Relaxed crystal structures

MgInO2 (P42/mmc), relaxed in r2SCAN:
{"group": "P4_2/mmc", "cell": {"a": 3.308, "c": 10.251}, "sites": [["Mg", "2e", 0, 0, 0.25], ["In", "2b", 0.5, 0.5, 0], ["O", "4i", 0, 0.5, 0.1432]]}

MgInO2 (R-3m), relaxed in r2SCAN:
{"group": "R-3m", "cell": {"a": 3.255, "c": 35.432}, "sites": [["Mg", "6c", 0, 0, 0.2467], ["In", "3a", 0, 0, 0], ["In", "3b", 0, 0, 0.5], ["O", "6c", 0, 0, 0.1049], ["O", "6c", 0, 0, 0.302]]}

MgInO2 (Pnnm), relaxed in r2SCAN:
{"group": "Pnnm", "cell": {"a": 4.589, "b": 15.505, "c": 3.321}, "sites": [["In", "4g", 0.1615, 0.0749, 0], ["Mg", "4g", 0.1832, 0.2991, 0], ["O", "4g", 0.9149, 0.395, 0], ["O", "4g", 0.9218, 0.1962, 0]]}

MgInO2 (P3), relaxed in r2SCAN:
{"group": "P3", "cell": {"a": 5.346, "c": 36.305}, "sites": [["O", "3d", 0.9669, 0.3334, 0], ["O", "3d", 0.7017, -0.0012, 0.0692], ["O", "3d", 0.6301, 0.6654, 0.1383], ["O", "3d", 0.3692, 0.331, 0.2071], ["O", "3d", 0.2982, -0.0135, 0.2757], ["O", "3d", 0.6578, -0.0291, 0.3488], ["O", "1a", 0, 0, 0.4137], ["O", "1b", "1/3", "2/3", 0.4145], ["O", "1c", "2/3", "1/3", 0.4128], ["O", "3d", 0.3343, 0.0014, 0.4797], ["O", "3d", 0.6666, -0.0002, 0.5457], ["O", "1a", 0, 0, 0.6117], ["O", "1b", "1/3", "2/3", 0.6117], ["O", "1c", "2/3", "1/3", 0.6117], ["O", "3d", 0.3335, 0, 0.6777], ["O", "3d", 0.6672, -0.0002, 0.7405], ["Mg", "3d", 0.3436, 0.0038, 0.3815], ["Mg", "3d", 0.6673, -0.0025, 0.4477], ["Mg", "1a", 0, 0, 0.5138], ["Mg", "1b", "1/3", "2/3", 0.5137], ["Mg", "1c", "2/3", "1/3", 0.5136], ["Mg", "3d", 0.3334, 0.0001, 0.5797], ["Mg", "3d", 0.6666, 0, 0.6457], ["Mg", "1a", 0, 0, 0.712], ["Mg", "1b", "1/3", "2/3", 0.712], ["Mg", "1c", "2/3", "1/3", 0.712], ["In", "1c", "2/3", "1/3", 0.0444], ["In", "1a", 0, 0, 0.0269], ["In", "1a", 0, 0, 0.1134], ["In", "1b", "1/3", "2/3", 0.0958], ["In", "1b", "1/3", "2/3", 0.1826], ["In", "1c", "2/3", "1/3", 0.1647], ["In", "1c", "2/3", "1/3", 0.2519], ["In", "1a", 0, 0, 0.2327], ["In", "1a", 0, 0, 0.3155], ["In", "1b", "1/3", "2/3", 0.3083], ["In", "3d", 0.665, 0.0008, 0.796], ["In", "3d", 0.3364, -0.0025, 0.8839], ["In", "1c", "2/3", "1/3", 0.9583], ["In", "1b", "1/3", "2/3", 0.9714]]}

MgInO2 (I4/mmm), relaxed in r2SCAN:
{"group": "I4/mmm", "cell": {"a": 4.063, "c": 135.985}, "sites": [["Mg", "4c", 0, 0.5, 0], ["O", "2a", 0, 0, 0], ["O", "2b", 0, 0, 0.5], ["Mg", "4e", 0, 0, 0.0158], ["Mg", "4e", 0, 0, 0.4842], ["O", "8g", 0, 0.5, 0.0158], ["Mg", "8g", 0, 0.5, 0.0316], ["O", "4e", 0, 0, 0.0316], ["O", "4e", 0, 0, 0.4684], ["Mg", "4e", 0, 0, 0.0475], ["Mg", "4e", 0, 0, 0.4527], ["O", "8g", 0, 0.5, 0.0474], ["Mg", "8g", 0, 0.5, 0.0633], ["O", "4e", 0, 0, 0.0629], ["O", "4e", 0, 0, 0.4363], ["Mg", "4e", 0, 0, 0.4216], ["O", "8g", 0, 0.5, 0.0802], ["In", "4e", 0, 0, 0.0865], ["In", "4e", 0, 0, 0.107], ["In", "4e", 0, 0, 0.1547], ["In", "4e", 0, 0, 0.1751], ["In", "4e", 0, 0, 0.2228], ["In", "4e", 0, 0, 0.2432], ["In", "4e", 0, 0, 0.3794], ["In", "4e", 0, 0, 0.3589], ["In", "4e", 0, 0, 0.3113], ["In", "4e", 0, 0, 0.2908], ["O", "8g", 0, 0.5, 0.1138], ["O", "8g", 0, 0.5, 0.1479], ["O", "8g", 0, 0.5, 0.1819], ["O", "8g", 0, 0.5, 0.216], ["O", "4d", 0, 0.5, 0.25]]}

MgInO2 (Cmmm), relaxed in r2SCAN:
{"group": "Cmmm", "cell": {"a": 4.213, "b": 14.988, "c": 3.64}, "sites": [["Mg", "4i", 0, 0.1869, 0], ["In", "4j", 0, 0.4072, 0.5], ["O", "4i", 0, 0.3228, 0], ["O", "4j", 0, 0.1357, 0.5]]}

MgInO2 (Immm), relaxed in r2SCAN:
{"group": "Immm", "cell": {"a": 4.162, "b": 3.223, "c": 15.637}, "sites": [["In", "4i", 0, 0, 0.0892], ["Mg", "4i", 0, 0, 0.2982], ["O", "4j", 0.5, 0, 0.1252], ["O", "4j", 0.5, 0, 0.305]]}

MgInO2 (Pmmn), relaxed in r2SCAN:
{"group": "Pmmn", "origin": 2, "cell": {"a": 4.164, "b": 3.625, "c": 76.704}, "sites": [["In", "2a", 0.25, 0.25, 0.7968], ["In", "2a", 0.25, 0.25, 0.7606], ["In", "2a", 0.25, 0.25, 0.6729], ["In", "2a", 0.25, 0.25, 0.6368], ["In", "2a", 0.25, 0.25, 0.549], ["In", "2a", 0.25, 0.25, 0.5129], ["In", "2a", 0.25, 0.25, 0.4251], ["In", "2a", 0.25, 0.25, 0.3891], ["In", "2a", 0.25, 0.25, 0.3013], ["In", "2a", 0.25, 0.25, 0.2652], ["O", "2b", 0.25, 0.75, 0.8138], ["O", "2b", 0.25, 0.75, 0.7454], ["O", "2b", 0.25, 0.75, 0.6881], ["O", "2b", 0.25, 0.75, 0.6216], ["O", "2b", 0.25, 0.75, 0.5642], ["O", "2b", 0.25, 0.75, 0.4977], ["O", "2b", 0.25, 0.75, 0.4404], ["O", "2b", 0.25, 0.75, 0.3739], ["O", "2b", 0.25, 0.75, 0.3165], ["O", "2b", 0.25, 0.75, 0.25], ["Mg", "2b", 0.25, 0.75, 0.8409], ["O", "2a", 0.25, 0.25, 0.8528], ["Mg", "2a", 0.25, 0.25, 0.8792], ["O", "2b", 0.25, 0.75, 0.8911], ["Mg", "2b", 0.25, 0.75, 0.9174], ["O", "2a", 0.25, 0.25, 0.9294], ["Mg", "2a", 0.25, 0.25, 0.9557], ["O", "2b", 0.25, 0.75, 0.9676], ["Mg", "2b", 0.25, 0.75, 0.994], ["O", "2a", 0.25, 0.25, 0.0059], ["Mg", "2a", 0.25, 0.25, 0.0323], ["O", "2b", 0.25, 0.75, 0.0442], ["Mg", "2b", 0.25, 0.75, 0.0705], ["O", "2a", 0.25, 0.25, 0.0824], ["Mg", "2a", 0.25, 0.25, 0.1088], ["O", "2b", 0.25, 0.75, 0.1207], ["Mg", "2b", 0.25, 0.75, 0.147], ["O", "2a", 0.25, 0.25, 0.1586], ["Mg", "2a", 0.25, 0.25, 0.1846], ["O", "2b", 0.25, 0.75, 0.1948]]}

MgInO2 (P4/nmm), relaxed in r2SCAN:
{"group": "P4/nmm", "origin": 2, "cell": {"a": 4.063, "c": 67.998}, "sites": [["Mg", "2a", 0.75, 0.25, 0], ["Mg", "2c", 0.25, 0.25, 0.0316], ["Mg", "2c", 0.25, 0.25, 0.0946], ["Mg", "2c", 0.25, 0.25, 0.1567], ["Mg", "2c", 0.25, 0.25, 0.905], ["Mg", "2c", 0.25, 0.25, 0.9684], ["Mg", "4f", 0.75, 0.25, 0.0632], ["Mg", "4f", 0.75, 0.25, 0.1267], ["In", "2c", 0.25, 0.25, 0.2413], ["In", "2c", 0.25, 0.25, 0.2822], ["In", "2c", 0.25, 0.25, 0.3774], ["In", "2c", 0.25, 0.25, 0.4183], ["In", "2c", 0.25, 0.25, 0.5136], ["In", "2c", 0.25, 0.25, 0.5545], ["In", "2c", 0.25, 0.25, 0.6497], ["In", "2c", 0.25, 0.25, 0.6906], ["In", "2c", 0.25, 0.25, 0.7859], ["In", "2c", 0.25, 0.25, 0.827], ["O", "2b", 0.75, 0.25, 0.5], ["O", "2c", 0.25, 0.25, 0], ["O", "2c", 0.25, 0.25, 0.0632], ["O", "2c", 0.25, 0.25, 0.1274], ["O", "2c", 0.25, 0.25, 0.8743], ["O", "2c", 0.25, 0.25, 0.9368], ["O", "4f", 0.75, 0.25, 0.0316], ["O", "4f", 0.75, 0.25, 0.0949], ["O", "4f", 0.75, 0.25, 0.1603], ["O", "4f", 0.75, 0.25, 0.2277], ["O", "4f", 0.75, 0.25, 0.2958], ["O", "4f", 0.75, 0.25, 0.3639], ["O", "4f", 0.75, 0.25, 0.4319]]}

MgInO2 (Pmmn), relaxed in r2SCAN:
{"group": "Pmmn", "origin": 2, "cell": {"a": 3.632, "b": 4.172, "c": 30.536}, "sites": [["Mg", "2a", 0.25, 0.25, 0.015], ["Mg", "2a", 0.25, 0.25, 0.825], ["Mg", "2b", 0.25, 0.75, 0.0808], ["Mg", "2b", 0.25, 0.75, 0.8891], ["In", "2a", 0.25, 0.25, 0.2214], ["In", "2a", 0.25, 0.25, 0.3123], ["In", "2a", 0.25, 0.25, 0.5324], ["In", "2a", 0.25, 0.25, 0.623], ["O", "2a", 0.25, 0.25, 0.0813], ["O", "2a", 0.25, 0.25, 0.8903], ["O", "2b", 0.25, 0.75, 0.0146], ["O", "2b", 0.25, 0.75, 0.2004], ["O", "2b", 0.25, 0.75, 0.3389], ["O", "2b", 0.25, 0.75, 0.5057], ["O", "2b", 0.25, 0.75, 0.6495], ["O", "2b", 0.25, 0.75, 0.821]]}
